Relaxed surfaces of CsLaBa4Si6 (Pmmn)

Miller indices refer to the conventional cell with roughly a = 5.0 Å, b = 4.1 Å, c = 36.9 Å. A slab's termination, or an adsorbate's site, needn't be the most stable one. Unless it was free, the lattice is the bulk crystal's, which may come from another functional.

A (001) slab (8 Ba, 2 Cs, 2 La and 12 Si atoms), relaxed in r2SCAN+rVV10:
24
Lattice="4.0798 0 0 0 4.9631 0 0 0 50.6242" pbc="T T F"
Cs 3.06 3.722 8.108
Si 1.02 1.241 9.923
Si 3.06 1.241 11.283
La 1.02 3.722 11.815
Ba 3.06 1.241 14.615
Si 1.02 3.722 15.561
Si 3.06 3.722 16.957
Ba 1.02 1.241 17.977
Ba 3.06 3.722 20.585
Si 1.02 1.241 21.603
Si 3.06 1.241 22.987
Ba 1.02 3.722 24
Ba 3.06 1.241 26.624
Si 1.02 3.722 27.637
Si 3.06 3.722 29.021
Ba 1.02 1.241 30.039
Ba 3.06 3.722 32.647
Si 1.02 1.241 33.667
Si 3.06 1.241 35.064
Ba 1.02 3.722 36.009
La 3.06 1.241 38.809
Si 1.02 3.722 39.341
Si 3.06 3.722 40.701
Cs 1.02 1.241 42.517

A (001) slab with Ba4Cs2Si4 beyond the crystal's formula (12 Ba, 4 Cs, 2 La and 16 Si atoms), relaxed in r2SCAN+rVV10:
34
Lattice="4.0798 0 0 0 4.9631 0 0 0 67.791" pbc="T T F"
Cs 1.02 1.241 7.06
Ba 3.06 3.722 10.76
Si 1.02 1.241 11.83
Si 3.06 1.241 13.213
Ba 1.02 3.722 14.216
Ba 3.06 1.241 16.838
Si 1.02 3.722 17.858
Si 3.06 3.722 19.241
Ba 1.02 1.241 20.256
Ba 3.06 3.722 22.868
Si 1.02 1.241 23.891
Si 3.06 1.241 25.289
Ba 1.02 3.722 26.226
La 3.06 1.241 29.017
Si 1.02 3.722 29.56
Si 3.06 3.722 30.925
Cs 1.02 1.241 32.646
Cs 3.06 3.722 35.145
Si 1.02 1.241 36.866
Si 3.06 1.241 38.231
La 1.02 3.722 38.774
Ba 3.06 1.241 41.565
Si 1.02 3.722 42.502
Si 3.06 3.722 43.9
Ba 1.02 1.241 44.923
Ba 3.06 3.722 47.535
Si 1.02 1.241 48.55
Si 3.06 1.241 49.933
Ba 1.02 3.722 50.953
Ba 3.06 1.241 53.574
Si 1.02 3.722 54.578
Si 3.06 3.722 55.961
Ba 1.02 1.241 57.031
Cs 3.06 3.722 60.731

A (001) slab with Ba8Cs2Si8 beyond the crystal's formula (16 Ba, 4 Cs, 2 La and 20 Si atoms), relaxed in r2SCAN+rVV10:
42
Lattice="4.0798 0 0 0 4.9631 0 0 0 80.1044" pbc="T T F"
Cs 1.02 3.722 7.195
Ba 3.06 1.241 10.879
Si 1.02 3.722 11.946
Si 3.06 3.722 13.33
Ba 1.02 1.241 14.334
Ba 3.06 3.722 16.955
Si 1.02 1.241 17.975
Si 3.06 1.241 19.359
Ba 1.02 3.722 20.371
Ba 3.06 1.241 22.998
Si 1.02 3.722 24.012
Si 3.06 3.722 25.397
Ba 1.02 1.241 26.415
Ba 3.06 3.722 29.024
Si 1.02 1.241 30.046
Si 3.06 1.241 31.445
Ba 1.02 3.722 32.382
La 3.06 1.241 35.174
Si 1.02 3.722 35.717
Si 3.06 3.722 37.082
Cs 1.02 1.241 38.802
Cs 3.06 3.722 41.303
Si 1.02 1.241 43.023
Si 3.06 1.241 44.388
La 1.02 3.722 44.931
Ba 3.06 1.241 47.722
Si 1.02 3.722 48.659
Si 3.06 3.722 50.058
Ba 1.02 1.241 51.081
Ba 3.06 3.722 53.69
Si 1.02 1.241 54.707
Si 3.06 1.241 56.092
Ba 1.02 3.722 57.106
Ba 3.06 1.241 59.733
Si 1.02 3.722 60.746
Si 3.06 3.722 62.129
Ba 1.02 1.241 63.149
Ba 3.06 3.722 65.77
Si 1.02 1.241 66.775
Si 3.06 1.241 68.158
Ba 1.02 3.722 69.225
Cs 3.06 1.241 72.909

A (001) slab with Ba8Si8 beyond the crystal's formula (16 Ba, 2 Cs, 2 La and 20 Si atoms), relaxed in r2SCAN+rVV10:
40
Lattice="4.0798 0 0 0 4.9631 0 0 0 74.5204" pbc="T T F"
Ba 3.06 1.241 8.113
Si 1.02 3.722 9.145
Si 3.06 3.722 10.521
Ba 1.02 1.241 11.539
Ba 3.06 3.722 14.158
Si 1.02 1.241 15.17
Si 3.06 1.241 16.555
Ba 1.02 3.722 17.571
Ba 3.06 1.241 20.195
Si 1.02 3.722 21.208
Si 3.06 3.722 22.593
Ba 1.02 1.241 23.611
Ba 3.06 3.722 26.218
Si 1.02 1.241 27.241
Si 3.06 1.241 28.639
Ba 1.02 3.722 29.575
La 3.06 1.241 32.365
Si 1.02 3.722 32.909
Si 3.06 3.722 34.274
Cs 1.02 1.241 35.996
Cs 3.06 3.722 38.524
Si 1.02 1.241 40.247
Si 3.06 1.241 41.612
La 1.02 3.722 42.155
Ba 3.06 1.241 44.945
Si 1.02 3.722 45.881
Si 3.06 3.722 47.28
Ba 1.02 1.241 48.302
Ba 3.06 3.722 50.909
Si 1.02 1.241 51.927
Si 3.06 1.241 53.312
Ba 1.02 3.722 54.325
Ba 3.06 1.241 56.949
Si 1.02 3.722 57.965
Si 3.06 3.722 59.351
Ba 1.02 1.241 60.362
Ba 3.06 3.722 62.981
Si 1.02 1.241 64
Si 3.06 1.241 65.375
Ba 1.02 3.722 66.407
